Relaxed structures: Fm-3m CaTe(100) on P41212 SiO2(001)

5 cells of CaTe(100) on 4 of SiO2(001), with [031] along [100]; the film is strained by −1.5% and −1.5% in the plane and +0.7% along its normal. The learned potential PET-MAD placed the film on the substrate, for up to three pairs of terminations. DFT then relaxed up to 6 Å on each side of the interface, with the rest of the substrate held and the rest of the film rigid, and the same atoms of each slab alone.

The interface (30 Ca, 88 O, 44 Si and 30 Te atoms), relaxed in r2SCAN+rVV10:
192
Lattice="9.9073 0 0 0 9.9073 0 0 0 50.4" pbc="T T F"
O 3.043 1.301 6.758
O 7.996 1.301 6.758
O 3.043 6.255 6.758
O 7.996 6.255 6.758
Si 1.907 0.943 7.684
Si 6.86 0.943 7.684
Si 1.907 5.896 7.684
Si 6.86 5.896 7.684
O 1.261 4.457 7.983
O 6.215 4.457 7.983
O 1.261 9.41 7.983
O 6.215 9.41 7.983
O 1.221 1.936 8.755
O 6.175 1.936 8.755
O 1.221 6.889 8.755
O 6.175 6.889 8.755
Si 1.504 3.454 9.23
Si 6.458 3.454 9.23
Si 1.504 8.407 9.23
Si 6.458 8.407 9.23
O 3.039 3.633 9.703
O 7.993 3.633 9.703
O 3.039 8.587 9.703
O 7.993 8.587 9.703
O 0.56 3.786 10.491
O 5.514 3.786 10.491
O 0.56 8.74 10.491
O 5.514 8.74 10.491
Si 3.986 3.989 10.958
Si 8.94 3.989 10.958
Si 3.986 8.943 10.958
Si 8.94 8.943 10.958
O 3.769 0.571 11.401
O 8.722 0.571 11.401
O 3.769 5.525 11.401
O 8.722 5.525 11.401
O 3.651 3.046 12.222
O 8.605 3.046 12.222
O 3.651 7.999 12.222
O 8.605 7.999 12.222
Si 3.441 1.513 12.672
Si 8.395 1.513 12.672
Si 3.441 6.466 12.672
Si 8.395 6.466 12.672
O 1.908 1.303 13.122
O 6.862 1.303 13.122
O 1.908 6.256 13.122
O 6.862 6.256 13.122
O 4.385 1.174 13.936
O 9.338 1.174 13.936
O 4.385 6.128 13.936
O 9.338 6.128 13.936
Si 0.964 0.964 14.386
Si 5.918 0.964 14.386
Si 0.964 5.918 14.386
Si 5.918 5.918 14.386
O 1.174 4.385 14.836
O 6.128 4.385 14.836
O 1.174 9.338 14.836
O 6.128 9.338 14.836
O 1.303 1.908 15.65
O 6.256 1.908 15.65
O 1.303 6.862 15.65
O 6.256 6.862 15.65
Si 1.513 3.441 16.1
Si 6.466 3.441 16.1
Si 1.513 8.395 16.1
Si 6.466 8.395 16.1
O 3.046 3.651 16.55
O 7.999 3.651 16.55
O 3.046 8.605 16.55
O 7.999 8.605 16.55
O 0.569 3.779 17.364
O 5.523 3.779 17.364
O 0.569 8.733 17.364
O 5.523 8.733 17.364
Si 3.989 3.989 17.814
Si 8.943 3.989 17.814
Si 3.989 8.943 17.814
Si 8.943 8.943 17.814
O 3.779 0.569 18.264
O 8.733 0.569 18.264
O 3.779 5.523 18.264
O 8.733 5.523 18.264
O 3.651 3.046 19.078
O 8.605 3.046 19.078
O 3.651 7.999 19.078
O 8.605 7.999 19.078
Si 3.441 1.513 19.528
Si 8.395 1.513 19.528
Si 3.441 6.466 19.528
Si 8.395 6.466 19.528
O 6.818 6.291 19.842
O 1.872 6.316 19.889
O 6.883 1.299 20.028
O 1.95 1.164 20.058
O 4.415 1.155 20.777
O 9.383 1.198 20.794
O 4.345 6.119 20.802
O 9.293 6.143 20.81
Si 5.909 5.858 21.092
Si 0.95 5.929 21.152
Si 5.928 0.944 21.28
Si 0.984 0.979 21.356
O 6.112 4.281 21.361
O 1.174 4.375 21.486
O 6.212 9.328 21.741
O 1.041 9.428 22.079
O 6.311 6.736 22.377
O 1.318 6.833 22.423
O 1.464 2.026 22.497
O 6.199 1.921 22.558
Si 6.465 3.52 22.743
Si 1.58 3.601 22.849
Si 6.448 8.249 22.919
O 8.037 3.68 23.056
Si 1.372 8.265 23.161
O 3.064 4.087 23.263
O 7.925 8.409 23.553
O 2.861 8.445 23.728
O 5.572 4.131 23.935
O 0.56 3.943 24.04
O 8.813 5.955 24.104
O 5.389 8.494 24.098
Si 8.913 4.34 24.275
Si 4.074 4.576 24.442
O 0.367 8.177 24.456
Si 8.784 7.486 24.61
O 4.109 6.236 24.674
Si 4.018 7.88 24.712
O 8.37 3.718 25.629
Ca 7.568 1.637 25.887
O 3.771 3.968 25.858
Te 7.769 7.593 26.864
Te 3.875 8.899 26.958
Ca 4.596 5.699 27.324
Ca 2.935 2.562 27.373
Te 0.108 1.33 27.593
Ca 0.859 8.299 27.67
Ca 8.722 4.302 27.768
Te 1.606 5.385 27.79
Te 5.954 2.965 27.983
Te 4.898 6.217 30.666
Ca 9.775 1.279 30.793
Te 2.869 2.207 30.779
Te 0.915 8.228 30.829
Te 6.853 0.211 30.899
Te 8.803 4.284 30.922
Ca 1.898 5.217 30.859
Ca 3.931 9.179 30.937
Ca 5.848 3.177 30.966
Ca 7.83 7.244 30.989
Ca 6.847 0.262 34.058
Te 9.819 1.252 34.058
Ca 2.884 2.243 34.058
Te 5.856 3.234 34.058
Ca 8.828 4.225 34.058
Te 1.893 5.215 34.058
Ca 4.865 6.206 34.058
Te 7.838 7.197 34.058
Ca 0.902 8.188 34.058
Te 3.874 9.178 34.058
Te 6.847 0.262 37.261
Ca 9.819 1.252 37.261
Te 2.884 2.243 37.261
Ca 5.856 3.234 37.261
Te 8.828 4.225 37.261
Ca 1.893 5.215 37.261
Te 4.865 6.206 37.261
Ca 7.838 7.197 37.261
Te 0.902 8.188 37.261
Ca 3.874 9.178 37.261
Te 9.825 1.251 40.426
Te 5.862 3.233 40.426
Te 1.899 5.214 40.426
Te 7.843 7.196 40.426
Te 3.881 9.177 40.426
Ca 6.855 0.261 40.481
Ca 2.892 2.242 40.481
Ca 8.836 4.223 40.481
Ca 4.873 6.205 40.481
Ca 0.91 8.186 40.481
Ca 9.827 1.252 43.53
Ca 5.864 3.234 43.53
Ca 1.901 5.215 43.53
Ca 7.846 7.197 43.53
Ca 3.883 9.178 43.53
Te 6.855 0.262 43.706
Te 2.892 2.243 43.706
Te 8.836 4.224 43.706
Te 4.873 6.206 43.706
Te 0.911 8.187 43.706

The strained slab of Fm-3m CaTe(100) alone (30 Ca and 30 Te atoms), relaxed in r2SCAN+rVV10:
60
Lattice="9.9073 0 0 0 9.9073 0 0 0 30.24" pbc="T T F"
Te 9.809 1.229 7.076
Te 5.846 3.209 7.076
Te 1.882 5.192 7.077
Te 7.828 7.172 7.076
Te 3.865 9.155 7.076
Ca 6.838 0.235 7.251
Ca 2.875 2.219 7.25
Ca 8.819 4.199 7.251
Ca 4.856 6.18 7.253
Ca 0.894 8.162 7.251
Ca 9.812 1.224 10.292
Ca 5.85 3.206 10.292
Ca 1.887 5.188 10.292
Ca 7.831 7.169 10.292
Ca 3.869 9.15 10.292
Te 6.839 0.236 10.352
Te 2.876 2.216 10.35
Te 8.821 4.199 10.351
Te 4.858 6.179 10.352
Te 0.894 8.162 10.351
Ca 6.839 0.234 13.517
Te 9.811 1.225 13.517
Ca 2.876 2.216 13.517
Te 5.848 3.207 13.517
Ca 8.82 4.197 13.517
Te 1.885 5.188 13.517
Ca 4.857 6.179 13.517
Te 7.83 7.17 13.517
Ca 0.894 8.16 13.517
Te 3.867 9.151 13.517
Te 6.839 0.234 16.719
Ca 9.811 1.225 16.719
Te 2.876 2.216 16.719
Ca 5.848 3.207 16.719
Te 8.82 4.197 16.719
Ca 1.885 5.188 16.719
Te 4.857 6.179 16.719
Ca 7.83 7.17 16.719
Te 0.894 8.16 16.719
Ca 3.867 9.151 16.719
Ca 6.847 0.233 19.94
Te 9.817 1.224 19.885
Ca 2.884 2.215 19.94
Te 5.854 3.206 19.885
Ca 8.828 4.196 19.94
Te 1.891 5.187 19.885
Ca 4.865 6.178 19.94
Te 7.836 7.169 19.885
Ca 0.902 8.159 19.94
Te 3.873 9.15 19.885
Ca 9.819 1.225 22.989
Ca 5.856 3.207 22.989
Ca 1.893 5.188 22.989
Ca 7.838 7.17 22.989
Ca 3.875 9.151 22.989
Te 6.847 0.234 23.165
Te 2.884 2.216 23.165
Te 8.828 4.197 23.165
Te 4.866 6.179 23.165
Te 0.903 8.16 23.165

The interface (30 Ca, 88 O, 44 Si and 30 Te atoms), relaxed in r2SCAN+rVV10:
192
Lattice="9.9073 0 0 0 9.9073 0 0 0 50.4" pbc="T T F"
O 4.165 1.311 7.225
O 9.119 1.311 7.225
O 4.165 6.264 7.225
O 9.119 6.264 7.225
Si 0.475 0.944 7.97
Si 5.429 0.944 7.97
Si 0.475 5.897 7.97
Si 5.429 5.897 7.97
O 1.103 4.433 8.137
O 6.056 4.433 8.137
O 1.103 9.386 8.137
O 6.056 9.386 8.137
O 1.343 1.916 8.905
O 6.297 1.916 8.905
O 1.343 6.87 8.905
O 6.297 6.87 8.905
Si 1.529 3.457 9.355
Si 6.483 3.457 9.355
Si 1.529 8.41 9.355
Si 6.483 8.41 9.355
O 3.064 3.669 9.793
O 8.017 3.669 9.793
O 3.064 8.622 9.793
O 8.017 8.622 9.793
O 0.587 3.775 10.634
O 5.54 3.775 10.634
O 0.587 8.728 10.634
O 5.54 8.728 10.634
Si 4 3.99 11.068
Si 8.954 3.99 11.068
Si 4 8.944 11.068
Si 8.954 8.944 11.068
O 3.791 0.576 11.506
O 8.744 0.576 11.506
O 3.791 5.53 11.506
O 8.744 5.53 11.506
O 3.651 3.046 12.326
O 8.605 3.046 12.326
O 3.651 7.999 12.326
O 8.605 7.999 12.326
Si 3.441 1.513 12.775
Si 8.395 1.513 12.775
Si 3.441 6.466 12.775
Si 8.395 6.466 12.775
O 1.908 1.303 13.225
O 6.862 1.303 13.225
O 1.908 6.256 13.225
O 6.862 6.256 13.225
O 4.385 1.174 14.039
O 9.338 1.174 14.039
O 4.385 6.128 14.039
O 9.338 6.128 14.039
Si 0.964 0.964 14.489
Si 5.918 0.964 14.489
Si 0.964 5.918 14.489
Si 5.918 5.918 14.489
O 1.174 4.385 14.939
O 6.128 4.385 14.939
O 1.174 9.338 14.939
O 6.128 9.338 14.939
O 1.303 1.908 15.753
O 6.256 1.908 15.753
O 1.303 6.862 15.753
O 6.256 6.862 15.753
Si 1.513 3.441 16.203
Si 6.466 3.441 16.203
Si 1.513 8.395 16.203
Si 6.466 8.395 16.203
O 3.046 3.651 16.653
O 7.999 3.651 16.653
O 3.046 8.605 16.653
O 7.999 8.605 16.653
O 0.569 3.779 17.467
O 5.523 3.779 17.467
O 0.569 8.733 17.467
O 5.523 8.733 17.467
Si 3.989 3.989 17.917
Si 8.943 3.989 17.917
Si 3.989 8.943 17.917
Si 8.943 8.943 17.917
O 3.779 0.569 18.367
O 8.733 0.569 18.367
O 3.779 5.523 18.367
O 8.733 5.523 18.367
O 3.651 3.046 19.181
O 8.605 3.046 19.181
O 3.651 7.999 19.181
O 8.605 7.999 19.181
Si 3.441 1.513 19.631
Si 8.395 1.513 19.631
Si 3.441 6.466 19.631
Si 8.395 6.466 19.631
O 1.921 1.22 20.048
O 6.882 1.179 20.109
O 1.894 6.34 20.054
O 6.888 6.448 20.244
O 9.34 5.813 20.77
O 9.336 1.167 20.879
O 4.436 1.379 20.909
O 4.396 6.113 20.896
Si 0.954 0.893 21.299
Si 0.974 5.79 21.258
Si 5.975 1.519 21.406
Si 5.857 6.468 21.496
O 1.595 4.335 21.63
O 1.115 9.244 21.684
O 6.579 2.944 21.93
O 5.739 7.883 22.282
O 1.306 1.857 22.524
O 0.893 6.764 22.529
O 6.345 5.421 22.617
O 6.054 0.507 22.657
Si 1.813 3.331 22.9
Si 1.027 8.293 22.994
Si 6.779 3.98 23.158
O 3.353 3.126 23.396
Si 5.904 9.012 23.413
O 2.473 8.252 23.705
O 9.774 8.909 23.944
O 0.906 3.984 24.044
O 8.202 4.082 23.972
O 5.792 3.45 24.343
O 8.313 1.33 24.383
O 7.203 8.771 24.362
O 4.726 9.073 24.575
Si 8.543 9.709 24.624
Si 4.191 3.565 24.727
Si 9.559 4.715 24.71
Si 3.088 9.169 24.86
O 2.388 0.646 25.039
O 9.505 6.246 24.981
O 3.678 4.941 25.246
Ca 7.458 2.674 25.964
Ca 5.735 8.706 26.827
Te 4.566 2.054 26.907
Ca 1.628 1.057 27.025
Te 0.281 3.806 27.124
Ca 9.448 6.81 27.072
Te 2.638 7.989 27.102
Te 6.553 5.818 27.2
Te 8.63 9.771 27.192
Ca 3.563 5.062 27.346
Te 5.55 9.023 30.202
Te 1.578 1.114 30.282
Ca 4.568 2.092 30.343
Ca 6.544 5.995 30.284
Te 9.545 7.045 30.331
Ca 8.5 0.101 30.426
Te 7.486 3.013 30.375
Ca 0.47 4.048 30.392
Te 3.479 5.047 30.418
Ca 2.594 8.071 30.393
Te 8.501 0.088 33.532
Ca 1.566 1.079 33.532
Te 4.538 2.07 33.532
Ca 7.51 3.061 33.532
Te 0.575 4.051 33.532
Ca 3.547 5.042 33.532
Te 6.519 6.033 33.532
Ca 9.492 7.024 33.532
Te 2.557 8.014 33.532
Ca 5.529 9.005 33.532
Ca 8.501 0.088 36.735
Te 1.566 1.079 36.735
Ca 4.538 2.07 36.735
Te 7.51 3.061 36.735
Ca 0.575 4.051 36.735
Te 3.547 5.042 36.735
Ca 6.519 6.033 36.735
Te 9.492 7.024 36.735
Ca 2.557 8.014 36.735
Te 5.529 9.005 36.735
Te 8.507 0.087 39.9
Te 4.544 2.069 39.9
Te 0.581 4.05 39.9
Te 6.525 6.032 39.9
Te 2.563 8.013 39.9
Ca 1.574 1.078 39.955
Ca 7.518 3.059 39.955
Ca 3.555 5.041 39.955
Ca 9.499 7.022 39.955
Ca 5.537 9.004 39.955
Ca 8.509 0.088 43.004
Ca 4.546 2.07 43.004
Ca 0.583 4.051 43.004
Ca 6.527 6.033 43.004
Ca 2.564 8.014 43.004
Te 1.574 1.079 43.18
Te 7.518 3.061 43.18
Te 3.555 5.042 43.18
Te 9.5 7.023 43.18
Te 5.537 9.005 43.18
